Relaxed crystal structures

Pd4Cu3Ge (I4/mmm), relaxed in r2SCAN:
{"group": "I4/mmm", "cell": {"a": 4.319, "c": 11.569}, "sites": [["Pd", "8g", 0, 0.5, 0.1235], ["Cu", "2a", 0, 0, 0], ["Cu", "4e", 0, 0, 0.2471], ["Ge", "2b", 0, 0, 0.5]]}

Sm4RhCu3 (Pmm2), relaxed in r2SCAN:
{"group": "Pmm2", "cell": {"a": 3.849, "b": 4.467, "c": 10.448}, "sites": [["Sm", "1a", 0, 0, 0], ["Sm", "1b", 0, 0.5, 0.285], ["Sm", "1c", 0.5, 0, 0.5126], ["Sm", "1d", 0.5, 0.5, 0.7831], ["Rh", "1a", 0, 0, 0.7263], ["Cu", "1b", 0, 0.5, 0.573], ["Cu", "1c", 0.5, 0, 0.2113], ["Cu", "1d", 0.5, 0.5, 0.0775]]}

Ca4PtCu3 (Pmm2), relaxed in r2SCAN:
{"group": "Pmm2", "cell": {"a": 4.134, "b": 4.241, "c": 10.674}, "sites": [["Ca", "1a", 0, 0, 0], ["Ca", "1b", 0, 0.5, 0.2907], ["Ca", "1c", 0.5, 0, 0.5139], ["Ca", "1d", 0.5, 0.5, 0.7899], ["Pt", "1a", 0, 0, 0.7165], ["Cu", "1b", 0, 0.5, 0.5847], ["Cu", "1c", 0.5, 0, 0.2037], ["Cu", "1d", 0.5, 0.5, 0.0922]]}

Cu3HfTe4 (P-43m), relaxed in r2SCAN:
{"group": "P-43m", "cell": {"a": 5.973}, "sites": [["Cu", "3c", 0, 0.5, 0.5], ["Hf", "1b", 0.5, 0.5, 0.5], ["Te", "4e", 0.236, 0.236, 0.236]]}
